Relaxed crystal structures

Pb3AlF9·H2O (P-1), relaxed in r2SCAN+rVV10:
{"group": "P-1", "cell": {"a": 5.597, "b": 5.82, "c": 12.577, "alpha": 98.72, "beta": 93.8, "gamma": 90.83}, "sites": [["Pb", "2i", 0.1914, 0.3811, 0.1342], ["Pb", "2i", 0.23, 0.9885, 0.3828], ["Pb", "2i", 0.2561, 0.5523, 0.6194], ["Al", "2i", 0.2986, 0.1174, 0.8078], ["O", "2i", 0.1621, 0.7258, 0.0146], ["H", "2i", 0.1032, 0.8438, 0.0703], ["H", "2i", 0.3308, 0.7678, 0.0101], ["F", "2i", -0.0037, 0.2586, 0.5094], ["F", "2i", 0.0149, 0.9836, 0.8302], ["F", "2i", 0.133, 0.3791, 0.7932], ["F", "2i", 0.1706, 0.3775, 0.3291], ["F", "2i", 0.234, 0.0205, 0.6629], ["F", "2i", 0.3633, 0.2081, 0.949], ["F", "2i", 0.4378, 0.7311, 0.2256], ["F", "2i", 0.4549, 0.8507, 0.8087], ["F", "2i", 0.4967, 0.2514, 0.5047]]}

MgAlF5·2H2O (Imma), relaxed in r2SCAN+rVV10:
{"group": "Imma", "cell": {"a": 7.085, "b": 10.207, "c": 6.502}, "sites": [["Mg", "4a", 0, 0, 0], ["Al", "4c", 0.25, 0.25, 0.25], ["F", "4e", 0, 0.25, 0.3244], ["F", "16j", 0.2049, 0.1258, 0.0614], ["O", "8h", 0, 0.9281, 0.2945], ["H", "16j", 0.1086, 0.9069, 0.3794]]}

(H3O)2NaAl3F12 (R-3m), relaxed in r2SCAN+rVV10:
{"group": "R-3m", "cell": {"a": 6.998, "c": 18.007}, "sites": [["Na", "3a", 0, 0, 0], ["Al", "9d", 0.5, 0, 0.5], ["F", "18h", 0.8464, 0.1536, 0.0679], ["F", "18h", 0.1219, 0.8781, 0.1736], ["O", "6c", 0, 0, 0.3314], ["H", "18h", 0.9228, 0.0772, 0.3091]]}

(H3O)2LiAl3F12 (R-3m), relaxed in r2SCAN+rVV10:
{"group": "R-3m", "cell": {"a": 6.894, "c": 17.077}, "sites": [["Li", "3a", 0, 0, 0], ["Al", "9d", 0.5, 0, 0.5], ["F", "18h", 0.8556, 0.1444, 0.0631], ["F", "18h", 0.1236, 0.8764, 0.1793], ["O", "6c", 0, 0, 0.3366], ["H", "18h", 0.9208, 0.0792, 0.3148]]}

AlF3·3H2O (Pc), relaxed in r2SCAN+rVV10:
{"group": "Pn", "cell": {"a": 7.59, "b": 3.648, "c": 7.599, "beta": 90.17}, "sites": [["Al", "2a", 0, 0.1219, 0], ["F", "2a", 0.0002, 0.6207, 0.0002], ["F", "2a", 0.7807, 0.1154, 0.9143], ["F", "2a", 0.0929, 0.1214, 0.7845], ["O", "2a", 0.2279, 0.1162, 0.0991], ["O", "2a", 0.9091, 0.1094, 0.2306], ["O", "2a", 0.5025, 0.4998, 0.0034], ["H", "2a", 0.3303, 0.2678, 0.061], ["H", "2a", 0.2494, 0.0286, 0.2201], ["H", "2a", 0.9477, 0.2641, 0.3318], ["H", "2a", 0.7871, 0.0277, 0.251], ["H", "2a", 0.6059, 0.3499, 0.9736], ["H", "2a", 0.5376, 0.6475, 0.1058]]}

(H3O)2LiAlF6 (P-3m1), relaxed in r2SCAN+rVV10:
{"group": "P-3m1", "cell": {"a": 6.542, "c": 5.134}, "sites": [["Al", "1a", 0, 0, 0], ["Li", "1b", 0, 0, 0.5], ["F", "6i", 0.1254, 0.8746, 0.2163], ["O", "2d", "1/3", "2/3", 1.0798], ["H", "6i", 0.248, 0.752, 0.1414]]}

(H3O)MgAlF6 (Ima2), relaxed in r2SCAN+rVV10:
{"group": "Ima2", "cell": {"a": 6.974, "b": 9.81, "c": 7.179}, "sites": [["Al", "4a", 0, 0, 0.25], ["Mg", "4b", 0.25, 0.7561, -0.0021], ["F", "4b", 0.25, 0.6565, 0.2477], ["F", "4b", 0.25, 0.0498, 0.2624], ["F", "8c", 0.0481, 0.8743, 0.0832], ["F", "8c", 0.0439, 0.8781, 0.4386], ["O", "4b", 0.25, 0.4114, 0.1683], ["H", "4b", 0.25, 0.5144, 0.2059], ["H", "8c", 0.1354, 0.3911, 0.0901]]}

Al(OH)F2 (I41/amd), relaxed in r2SCAN+rVV10:
{"group": "I4_1/amd", "origin": 2, "cell": {"a": 6.925, "c": 9.731}, "sites": [["Al", "8c", 0, 0, 0], ["F", "16g", 0.1845, 0.4345, 0.875], ["O", "8e", 0, 0.25, 0.0687], ["H", "8e", 0, 0.25, 0.1675]]}

(H3O)2KAl3F12 (R-3m), relaxed in r2SCAN+rVV10:
{"group": "R-3m", "cell": {"a": 7.031, "c": 21.211}, "sites": [["K", "3a", 0, 0, 0], ["Al", "9d", 0.5, 0, 0.5], ["F", "18h", 0.8454, 0.1546, 0.0828], ["F", "18h", 0.1214, 0.8786, 0.1723], ["O", "6c", 0, 0, 0.3037], ["H", "18h", 0.9231, 0.0769, 0.2843]]}

(H3O)2NaAl3F12 (Pmna), relaxed in r2SCAN+rVV10:
{"group": "Pmna", "cell": {"a": 7.018, "b": 7.188, "c": 9.784}, "sites": [["Na", "2a", 0, 0, 0], ["Al", "2d", 0, 0.5, 0], ["Al", "4g", 0.25, 0.2543, 0.25], ["F", "4h", 0, 0.2845, 0.9101], ["F", "4h", 0, 0.2604, 0.2949], ["F", "8i", 0.2308, 0.0677, 0.1293], ["F", "8i", 0.1887, 0.4202, 0.1179], ["O", "4h", 0, 0.1587, 0.6631], ["H", "4h", 0, 0.2135, 0.7578], ["H", "8i", 0.1159, 0.0757, 0.6493]]}

(H3O)2NaAl3F12 (P63/mmc), relaxed in r2SCAN+rVV10:
{"group": "P6_3/mmc", "cell": {"a": 7.018, "c": 11.586}, "sites": [["Na", "2a", 0, 0, 0], ["Al", "6h", 0.8339, 0.1661, 0.25], ["F", "12k", 0.8383, 0.1617, 0.096], ["F", "6h", 0.1225, 0.8775, 0.25], ["F", "6h", 0.5457, 0.4543, 0.25], ["O", "4f", "2/3", "1/3", 0.9818], ["H", "12k", 0.7426, 0.2574, 0.0186]]}
